Relaxed structures: Sn(100) on BaO-ended BaSnO3(001) (cubic perovskite structure)

The metal film is strained to fit the substrate, and the learned potential PET-MAD placed it. DFT then relaxed the substrate's upper half and the film's two nearest planes, with the rest of the film rigid.

The strained film alone (56 Sn atoms), relaxed in r2SCAN+rVV10:
56
Lattice="4.1183 4.1183 0 -16.4732 16.4732 0 0 0 28.8523" pbc="T T F"
Sn -12.145 12.19 14.607
Sn -12.37 16.534 14.582
Sn -0.479 0.523 14.676
Sn -0.643 4.809 14.746
Sn -5.253 5.296 14.715
Sn -2.803 6.964 14.741
Sn -5.468 9.636 14.685
Sn -9.985 10.031 14.699
Sn -7.609 11.765 14.71
Sn 1.885 2.278 14.751
Sn -2.681 2.728 14.771
Sn -7.405 7.447 14.806
Sn -10.131 14.293 14.868
Sn -14.663 14.708 14.915
Sn 0.679 3.486 17.321
Sn -4.126 4.172 17.311
Sn -3.993 8.156 17.29
Sn -8.82 8.865 17.307
Sn -13.351 17.516 17.34
Sn -1.693 1.74 17.428
Sn -1.662 5.826 17.446
Sn -6.402 10.566 17.415
Sn -11.182 11.228 17.36
Sn -8.678 12.843 17.353
Sn -13.417 13.46 17.391
Sn -15.927 15.973 17.393
Sn -6.388 6.433 17.488
Sn -11.161 15.322 17.462
Sn -0.081 0.126 20.294
Sn -2.434 2.48 20.294
Sn 1.39 2.774 20.294
Sn -4.787 4.833 20.294
Sn -0.963 5.127 20.294
Sn -7.141 7.186 20.294
Sn -3.317 7.48 20.294
Sn -9.494 9.54 20.294
Sn -5.67 9.834 20.294
Sn -11.847 11.893 20.294
Sn -8.023 12.187 20.294
Sn -14.201 14.246 20.294
Sn -10.377 14.54 20.294
Sn -12.73 16.894 20.294
Sn -1.846 1.891 23.228
Sn 0.802 3.362 23.228
Sn -4.199 4.245 23.228
Sn -1.552 5.715 23.228
Sn -6.552 6.598 23.228
Sn -3.905 8.069 23.228
Sn -8.906 8.951 23.228
Sn -6.258 10.422 23.228
Sn -11.259 11.305 23.228
Sn -8.611 12.775 23.228
Sn -13.612 13.658 23.228
Sn -10.965 15.129 23.228
Sn -15.966 16.011 23.228
Sn -13.318 17.482 23.228

The substrate's slab alone (16 Ba, 48 O and 16 Sn atoms), relaxed in r2SCAN+rVV10:
80
Lattice="4.1183 4.1183 0 -16.4732 16.4732 0 0 0 28.8523" pbc="T T F"
Sn -2.059 2.059 5.517
O 0 2.059 5.5
Sn 2.059 2.059 5.517
O -2.059 4.118 5.5
O 2.06 4.118 5.5
Sn -6.177 6.177 5.517
O -4.118 6.177 5.5
Sn -2.059 6.177 5.517
O 0 6.177 5.5
O -6.177 8.236 5.5
O -2.059 8.236 5.5
Sn -10.295 10.295 5.517
O -8.236 10.296 5.5
Sn -6.177 10.295 5.517
O -4.118 10.296 5.5
O -10.295 12.354 5.5
O -6.177 12.354 5.5
Sn -14.414 14.414 5.517
O -12.355 14.414 5.5
Sn -10.296 14.414 5.517
O -8.236 14.414 5.5
O -14.414 16.473 5.5
O -10.295 16.473 5.5
O -12.355 18.532 5.5
Ba 0 0 7.528
O -2.059 2.059 7.528
O 2.059 2.059 7.528
Ba -4.118 4.118 7.528
Ba 0 4.118 7.528
O -6.178 6.178 7.528
O -2.059 6.177 7.528
Ba -8.237 8.237 7.528
Ba -4.118 8.237 7.528
O -10.296 10.296 7.528
O -6.178 10.296 7.528
Ba -12.355 12.355 7.528
Ba -8.237 12.355 7.528
O -14.414 14.414 7.528
O -10.296 14.414 7.528
Ba -12.355 16.473 7.528
Sn -2.059 2.059 9.621
O 0 2.059 9.592
Sn 2.059 2.059 9.621
O -2.059 4.118 9.592
O 2.059 4.118 9.592
Sn -6.178 6.177 9.621
O -4.118 6.177 9.592
Sn -2.059 6.177 9.621
O 0 6.177 9.592
O -6.178 8.236 9.592
O -2.059 8.236 9.592
Sn -10.296 10.296 9.621
O -8.237 10.296 9.592
Sn -6.178 10.296 9.621
O -4.118 10.296 9.592
O -10.296 12.355 9.592
O -6.178 12.355 9.592
Sn -14.414 14.414 9.621
O -12.355 14.414 9.592
Sn -10.296 14.414 9.621
O -8.237 14.414 9.592
O -14.414 16.473 9.592
O -10.296 16.473 9.592
O -12.355 18.532 9.592
Ba 0 4.118 11.535
Ba 4.118 4.118 11.535
Ba -8.237 8.236 11.535
Ba -4.119 8.236 11.535
Ba 0 8.236 11.535
Ba -12.355 12.354 11.535
Ba -8.237 12.354 11.535
Ba -12.355 16.473 11.535
O -2.059 2.059 11.656
O 2.059 2.06 11.656
O -6.177 6.178 11.656
O -2.059 6.178 11.656
O -10.296 10.296 11.656
O -6.177 10.296 11.656
O -14.414 14.414 11.656
O -10.296 14.414 11.656

The strained film alone (56 Sn atoms), relaxed in r2SCAN+rVV10:
56
Lattice="4.1183 4.1183 0 -16.4732 16.4732 0 0 0 28.8523" pbc="T T F"
Sn 0.55 0.971 13.805
Sn -1.804 3.324 13.805
Sn 2.198 3.441 13.834
Sn -4.157 5.678 13.805
Sn -0.155 5.794 13.834
Sn -6.51 8.031 13.805
Sn -2.509 8.147 13.834
Sn -8.864 10.384 13.805
Sn -4.862 10.5 13.835
Sn -11.217 12.738 13.805
Sn -7.215 12.854 13.835
Sn -13.57 15.091 13.805
Sn -9.569 15.207 13.835
Sn -11.922 17.56 13.835
Sn -1.108 2.646 16.6
Sn 1.486 4.169 16.614
Sn -3.462 4.999 16.6
Sn -0.867 6.522 16.614
Sn -5.815 7.353 16.6
Sn -3.22 8.876 16.614
Sn -8.168 9.706 16.6
Sn -5.574 11.229 16.614
Sn -10.521 12.059 16.6
Sn -7.927 13.582 16.614
Sn -12.875 14.413 16.6
Sn -10.28 15.935 16.614
Sn -15.228 16.766 16.6
Sn -12.633 18.289 16.614
Sn 0.639 0.889 19.515
Sn -1.714 3.243 19.515
Sn 2.11 3.537 19.515
Sn -4.068 5.596 19.515
Sn -0.244 5.89 19.515
Sn -6.421 7.949 19.515
Sn -2.597 8.243 19.515
Sn -8.774 10.303 19.515
Sn -4.95 10.597 19.515
Sn -11.128 12.656 19.515
Sn -7.304 12.95 19.515
Sn -13.481 15.009 19.515
Sn -9.657 15.303 19.515
Sn -12.01 17.657 19.515
Sn -1.126 2.654 22.448
Sn 1.521 4.125 22.448
Sn -3.479 5.008 22.448
Sn -0.832 6.478 22.448
Sn -5.833 7.361 22.448
Sn -3.185 8.832 22.448
Sn -8.186 9.714 22.448
Sn -5.539 11.185 22.448
Sn -10.539 12.068 22.448
Sn -7.892 13.538 22.448
Sn -12.893 14.421 22.448
Sn -10.245 15.892 22.448
Sn -15.246 16.774 22.448
Sn -12.598 18.245 22.448
